Relaxed structures: P-4m2 InGaAs2(100) [zincblende (110)] on P21/c La2SiO5(10-1)

3 cells of InGaAs2(100) on 1 of La2SiO5(10-1), with [011] along [010]; the film is strained by +3.9% and −4.8% in the plane and +0.4% along its normal. The learned potential PET-MAD placed the film on the substrate, for up to three pairs of terminations. DFT then relaxed up to 6 Å on each side of the interface, with the rest of the substrate held and the rest of the film rigid, and the same atoms of each slab alone.

The interface (36 As, 18 Ga, 18 In, 24 La, 60 O and 12 Si atoms), relaxed in r2SCAN+rVV10:
168
Lattice="7.5015 0 0 0 9.6815 0 0 0 56" pbc="T T F"
O 0.63 5.784 6.51
O 3.933 2.327 6.785
O 2.765 9.475 6.937
O 5.666 4.455 7.062
O 6.577 9.468 7.164
La 2.704 4.431 7.351
La 0.912 8.067 7.431
Si 3.107 1.221 7.644
Si 6.987 5.23 7.551
La 6.189 2.09 7.827
La 4.736 8.185 7.845
O 2.886 6.65 8.131
O 1.835 1.996 8.246
O 6.573 6.587 8.402
O 0.354 4.16 8.456
O 4.261 0.769 8.763
O 3.221 4.271 9.632
O 7.186 0.875 9.932
O 0.989 8.155 9.93
O 5.615 2.994 10.098
O 4.704 7.979 10.188
La 1.105 2.954 10.442
La 2.807 6.578 10.575
Si 4.332 3.73 10.724
Si 0.565 9.488 10.795
La 6.574 6.623 10.934
La 4.902 0.577 11.066
O 0.968 5.253 11.341
O 1.84 0.545 11.426
O 3.47 2.673 11.626
O 4.744 5.077 11.556
O 6.971 8.917 11.885
O 0.531 2.815 12.822
O 4.032 9.059 13.081
O 2.757 6.654 13.15
O 5.646 1.493 13.286
O 6.553 6.493 13.368
La 2.596 1.499 13.656
La 0.935 5.102 13.769
Si 6.917 2.261 13.902
Si 3.166 8.004 13.989
La 4.686 5.163 14.122
La 6.347 8.767 14.235
O 2.802 3.772 14.523
O 1.895 8.772 14.605
O 6.508 3.611 14.74
O 0.281 1.207 14.81
O 4.281 7.45 15.069
O 3.22 1.348 16.006
O 0.994 5.188 16.335
O 7.221 7.592 16.265
O 5.607 0.027 16.47
O 4.699 5.026 16.552
La 1.155 0.032 16.84
La 2.816 3.636 16.953
Si 4.335 0.794 17.087
Si 0.585 6.538 17.173
La 6.566 3.696 17.306
La 4.905 7.3 17.419
O 0.948 2.306 17.707
O 1.856 7.306 17.789
O 4.744 2.144 17.925
O 3.47 9.422 17.994
O 6.971 5.984 18.253
O 0.531 9.563 19.191
O 2.763 3.736 19.538
O 4.032 6.133 19.453
O 5.614 8.26 19.656
O 6.572 3.567 19.753
La 0.956 2.138 20.095
La 2.628 8.24 20.053
Si 6.912 8.989 20.262
Si 3.168 5.088 20.367
La 4.705 2.247 20.503
La 6.364 5.822 20.631
O 2.859 0.799 20.911
O 1.923 5.872 21.01
O 6.515 0.648 21.13
O 0.263 7.864 21.087
O 4.309 4.55 21.43
O 1.059 2.332 22.487
O 3.272 8.126 22.51
O 7.226 4.679 22.787
O 4.712 2.196 22.918
O 5.575 6.793 22.97
La 1.133 6.869 23.224
La 2.782 0.735 23.305
Si 0.807 3.641 23.443
O 0.833 9.124 23.546
La 6.624 0.876 23.614
Si 4.389 7.656 23.634
O 2.179 4.413 23.784
La 4.639 4.486 23.776
O 4.839 9.06 24.377
O 3.532 6.641 24.615
O 0.103 2.843 24.703
As 7.347 6.085 26.248
As 4.758 2.719 26.41
As 2.136 9.334 26.426
In 2.411 6.764 26.578
In 4.629 0.131 26.703
In 7.242 3.54 26.688
As 3.949 5.834 28.448
Ga 6.352 6.66 28.424
As 1.336 2.66 28.532
Ga 3.724 3.401 28.501
As 6.358 9.081 28.493
Ga 1.228 0.242 28.564
In 2.482 6.58 30.524
In 4.928 0.145 30.57
As 4.863 2.724 30.584
In 7.423 3.398 30.594
As 7.398 5.971 30.562
As 2.366 9.162 30.599
Ga 1.228 0.216 32.642
As 1.347 2.636 32.643
Ga 3.729 3.443 32.642
As 3.847 5.863 32.643
Ga 6.229 6.67 32.642
As 6.348 9.09 32.643
In 4.94 0.155 34.715
As 4.88 2.722 34.713
In 7.441 3.382 34.715
As 7.38 5.949 34.713
In 2.44 6.61 34.715
As 2.379 9.176 34.713
Ga 1.228 0.216 36.785
As 1.347 2.636 36.786
Ga 3.729 3.443 36.785
As 3.847 5.863 36.786
Ga 6.229 6.67 36.785
As 6.348 9.09 36.786
In 4.94 0.155 38.858
As 4.88 2.722 38.856
In 7.441 3.382 38.858
As 7.38 5.949 38.856
In 2.44 6.61 38.858
As 2.379 9.176 38.856
Ga 1.228 0.216 40.928
As 1.347 2.636 40.929
Ga 3.729 3.443 40.928
As 3.847 5.863 40.929
Ga 6.229 6.67 40.928
As 6.348 9.09 40.929
In 4.94 0.155 43.001
As 4.88 2.722 42.999
In 7.441 3.382 43.001
As 7.38 5.949 42.999
In 2.44 6.61 43.001
As 2.379 9.176 42.999
Ga 1.206 0.215 45.038
Ga 3.706 3.443 45.038
Ga 6.207 6.67 45.038
As 1.317 2.644 45.107
As 3.818 5.871 45.107
As 6.318 9.098 45.107
As 4.903 2.727 47.081
As 7.403 5.954 47.081
As 2.402 9.181 47.081
In 4.981 0.157 47.287
In 7.481 3.384 47.287
In 2.48 6.611 47.287
Ga 0.889 0.43 48.74
Ga 3.389 3.658 48.74
Ga 5.89 6.885 48.74
As 1.257 2.704 49.525
As 3.758 5.931 49.525
As 6.258 9.158 49.525

The strained slab of P-4m2 InGaAs2(100) [zincblende (110)] alone (36 As, 18 Ga and 18 In atoms), relaxed in r2SCAN+rVV10:
72
Lattice="7.5015 0 0 0 9.6815 0 0 0 38.4" pbc="T T F"
As 4.687 2.847 7.561
As 7.188 6.075 7.561
As 2.186 9.302 7.561
In 4.576 0.369 8.197
In 7.077 3.597 8.197
In 2.076 6.824 8.197
Ga 1.232 0.181 9.763
As 1.336 2.611 9.815
Ga 3.732 3.408 9.763
As 3.837 5.838 9.815
Ga 6.233 6.635 9.763
As 6.337 9.065 9.815
In 4.907 0.124 11.905
As 4.832 2.707 11.885
In 7.408 3.351 11.905
As 7.333 5.934 11.885
In 2.407 6.579 11.904
As 2.331 9.161 11.885
Ga 1.202 0.182 13.964
As 1.321 2.602 13.966
Ga 3.703 3.409 13.964
As 3.821 5.829 13.966
Ga 6.203 6.636 13.964
As 6.322 9.056 13.966
In 4.914 0.121 16.037
As 4.854 2.688 16.035
In 7.415 3.349 16.037
As 7.354 5.915 16.035
In 2.414 6.576 16.037
As 2.353 9.142 16.035
Ga 1.202 0.182 18.107
As 1.321 2.602 18.109
Ga 3.703 3.409 18.107
As 3.821 5.829 18.109
Ga 6.203 6.636 18.107
As 6.322 9.056 18.109
In 4.914 0.121 20.18
As 4.854 2.688 20.178
In 7.415 3.349 20.18
As 7.354 5.915 20.178
In 2.414 6.576 20.18
As 2.353 9.142 20.178
Ga 1.202 0.182 22.25
As 1.321 2.602 22.252
Ga 3.703 3.409 22.25
As 3.821 5.829 22.252
Ga 6.203 6.636 22.25
As 6.322 9.056 22.252
In 4.914 0.121 24.323
As 4.854 2.688 24.321
In 7.415 3.349 24.323
As 7.354 5.915 24.321
In 2.414 6.576 24.323
As 2.353 9.142 24.321
Ga 1.18 0.181 26.36
As 1.291 2.61 26.429
Ga 3.68 3.409 26.36
As 3.792 5.837 26.429
Ga 6.181 6.636 26.36
As 6.292 9.064 26.429
As 4.877 2.693 28.403
As 7.377 5.92 28.403
As 2.376 9.147 28.403
In 4.955 0.123 28.61
In 7.455 3.35 28.61
In 2.454 6.577 28.61
Ga 0.863 0.397 30.062
Ga 3.363 3.624 30.062
Ga 5.864 6.851 30.062
As 1.231 2.67 30.848
As 3.732 5.897 30.848
As 6.232 9.124 30.848

The interface (36 As, 18 Ga, 18 In, 24 La, 60 O and 12 Si atoms), relaxed in r2SCAN+rVV10:
168
Lattice="7.5015 0 0 0 9.6815 0 0 0 56" pbc="T T F"
O 0.63 5.784 6.552
O 3.933 2.327 6.827
O 2.765 9.475 6.979
O 5.666 4.455 7.105
O 6.577 9.468 7.207
La 2.704 4.431 7.393
La 0.912 8.067 7.473
Si 6.987 5.23 7.593
Si 3.107 1.221 7.687
La 6.189 2.09 7.869
La 4.736 8.185 7.887
O 2.886 6.65 8.174
O 1.835 1.996 8.288
O 6.573 6.587 8.444
O 0.354 4.16 8.499
O 4.261 0.769 8.805
O 3.221 4.271 9.675
O 7.186 0.875 9.974
O 0.989 8.155 9.973
O 5.615 2.994 10.141
O 4.704 7.979 10.23
La 1.105 2.954 10.485
La 2.807 6.578 10.617
Si 4.332 3.73 10.767
Si 0.565 9.488 10.838
La 6.574 6.623 10.976
La 4.902 0.577 11.109
O 0.968 5.253 11.384
O 1.84 0.545 11.469
O 4.744 5.077 11.598
O 3.47 2.673 11.668
O 6.971 8.917 11.927
O 0.531 2.815 12.864
O 4.032 9.059 13.123
O 2.757 6.654 13.193
O 5.646 1.493 13.329
O 6.553 6.493 13.411
La 2.596 1.499 13.698
La 0.935 5.102 13.812
Si 6.917 2.261 13.945
Si 3.166 8.004 14.031
La 4.686 5.163 14.164
La 6.347 8.767 14.277
O 2.802 3.772 14.565
O 1.895 8.772 14.647
O 6.508 3.611 14.783
O 0.281 1.207 14.852
O 4.281 7.45 15.112
O 3.22 1.348 16.049
O 7.221 7.592 16.308
O 0.994 5.188 16.378
O 5.607 0.027 16.513
O 4.699 5.026 16.595
La 1.155 0.032 16.883
La 2.816 3.636 16.996
Si 4.335 0.794 17.129
Si 0.585 6.538 17.216
La 6.566 3.696 17.349
La 4.905 7.3 17.462
O 0.948 2.306 17.75
O 1.856 7.306 17.832
O 4.744 2.144 17.967
O 3.47 9.422 18.037
O 6.971 5.984 18.296
O 0.531 9.563 19.233
O 4.028 6.143 19.476
O 2.782 3.722 19.554
O 5.618 8.278 19.725
O 6.594 3.57 19.803
La 2.624 8.229 20.087
La 0.978 2.143 20.15
Si 6.914 9.017 20.324
Si 3.158 5.088 20.376
La 4.723 2.252 20.547
La 6.387 5.82 20.66
O 2.88 0.783 20.945
O 1.871 5.846 20.973
O 6.556 0.686 21.193
O 0.266 7.899 21.161
O 4.313 4.561 21.43
O 1.133 2.389 22.576
O 3.217 8.013 22.571
O 7.225 4.642 22.941
O 4.737 2.253 22.963
O 5.573 6.741 22.953
La 2.854 0.713 23.338
La 1.085 6.931 23.262
Si 0.932 3.709 23.527
Si 4.448 7.682 23.629
La 6.684 0.999 23.722
O 2.262 4.599 23.72
O 0.859 9.191 23.715
La 4.652 4.533 23.772
O 4.952 9.138 24.125
O 3.737 6.758 24.822
O 0.505 2.929 24.925
As 0.4 6.206 26.237
As 5.273 2.918 26.407
As 2.717 9.547 26.421
Ga 2.781 7.1 26.503
Ga 0.12 3.785 26.587
Ga 4.872 0.652 27.102
In 6.587 6.85 28.4
In 3.922 3.705 28.526
As 3.992 6.279 28.497
In 1.443 0.499 28.576
As 1.374 3.061 28.581
As 6.428 9.422 28.684
As 5.358 2.955 30.601
Ga 0.245 3.771 30.639
As 0.391 6.191 30.59
Ga 2.795 6.957 30.588
As 2.865 9.386 30.625
Ga 5.226 0.53 30.685
In 1.474 0.467 32.693
As 1.413 3.033 32.691
In 3.975 3.694 32.693
As 3.914 6.261 32.691
In 6.475 6.921 32.693
As 6.414 9.488 32.691
Ga 5.263 0.528 34.762
As 5.382 2.947 34.764
Ga 0.262 3.755 34.762
As 0.381 6.174 34.764
Ga 2.763 6.982 34.762
As 2.881 9.401 34.764
In 1.474 0.467 36.836
As 1.413 3.033 36.834
In 3.975 3.694 36.836
As 3.914 6.261 36.834
In 6.475 6.921 36.836
As 6.414 9.488 36.834
Ga 5.263 0.528 38.905
As 5.382 2.947 38.907
Ga 0.262 3.755 38.905
As 0.381 6.174 38.907
Ga 2.763 6.982 38.905
As 2.881 9.401 38.907
In 1.474 0.467 40.979
As 1.413 3.033 40.977
In 3.975 3.694 40.979
As 3.914 6.261 40.977
In 6.475 6.921 40.979
As 6.414 9.488 40.977
Ga 5.263 0.528 43.048
As 5.382 2.947 43.05
Ga 0.262 3.755 43.048
As 0.381 6.174 43.05
Ga 2.763 6.982 43.048
As 2.881 9.401 43.05
In 1.461 0.472 45.103
As 1.389 3.051 45.13
In 3.961 3.699 45.103
As 3.89 6.278 45.13
In 6.462 6.926 45.103
As 6.39 9.505 45.13
As 5.392 2.964 47.198
As 0.391 6.191 47.198
As 2.892 9.418 47.198
Ga 5.288 0.545 47.254
Ga 0.287 3.772 47.254
Ga 2.787 6.999 47.254
In 1.123 0.72 48.808
In 3.623 3.947 48.808
In 6.124 7.175 48.808
As 1.241 3.196 49.462
As 3.741 6.423 49.462
As 6.242 9.65 49.462

The strained slab of P-4m2 InGaAs2(100) [zincblende (110)] alone (36 As, 18 Ga and 18 In atoms), relaxed in r2SCAN+rVV10:
72
Lattice="7.5015 0 0 0 9.6815 0 0 0 38.4" pbc="T T F"
As 5.293 3.019 7.556
As 0.292 6.246 7.556
As 2.793 9.473 7.557
Ga 4.928 0.752 8.346
Ga 7.428 3.979 8.346
Ga 2.427 7.206 8.346
In 1.514 0.463 9.793
In 4.014 3.69 9.793
In 6.515 6.917 9.793
As 1.443 3.036 9.999
As 3.943 6.264 9.999
As 6.444 9.491 9.999
Ga 5.245 0.525 12.043
As 5.355 2.956 11.965
Ga 0.244 3.752 12.043
As 0.354 6.183 11.965
Ga 2.744 6.979 12.043
As 2.855 9.41 11.965
In 1.477 0.468 14.078
As 1.417 3.034 14.076
In 3.978 3.695 14.078
As 3.917 6.261 14.076
In 6.478 6.922 14.078
As 6.418 9.489 14.076
Ga 5.267 0.528 16.148
As 5.385 2.948 16.149
Ga 0.266 3.756 16.148
As 0.384 6.175 16.149
Ga 2.766 6.983 16.148
As 2.885 9.402 16.149
In 1.477 0.468 18.221
As 1.417 3.034 18.219
In 3.978 3.695 18.221
As 3.917 6.261 18.219
In 6.478 6.922 18.221
As 6.418 9.489 18.219
Ga 5.267 0.528 20.291
As 5.385 2.948 20.292
Ga 0.266 3.756 20.291
As 0.384 6.175 20.292
Ga 2.766 6.983 20.291
As 2.885 9.402 20.292
In 1.477 0.468 22.364
As 1.417 3.034 22.362
In 3.978 3.695 22.364
As 3.917 6.261 22.362
In 6.478 6.922 22.364
As 6.418 9.489 22.362
Ga 5.267 0.528 24.434
As 5.385 2.948 24.435
Ga 0.266 3.756 24.434
As 0.384 6.175 24.435
Ga 2.766 6.983 24.434
As 2.885 9.402 24.435
In 1.464 0.473 26.488
As 1.393 3.052 26.515
In 3.965 3.7 26.488
As 3.893 6.279 26.515
In 6.465 6.927 26.488
As 6.394 9.506 26.515
Ga 5.291 0.546 28.64
As 5.396 2.964 28.583
Ga 0.29 3.773 28.64
As 0.395 6.191 28.583
Ga 2.791 7 28.64
As 2.895 9.419 28.583
In 1.126 0.721 30.193
In 3.627 3.948 30.193
In 6.127 7.175 30.193
As 1.244 3.197 30.847
As 3.745 6.424 30.847
As 6.245 9.651 30.847
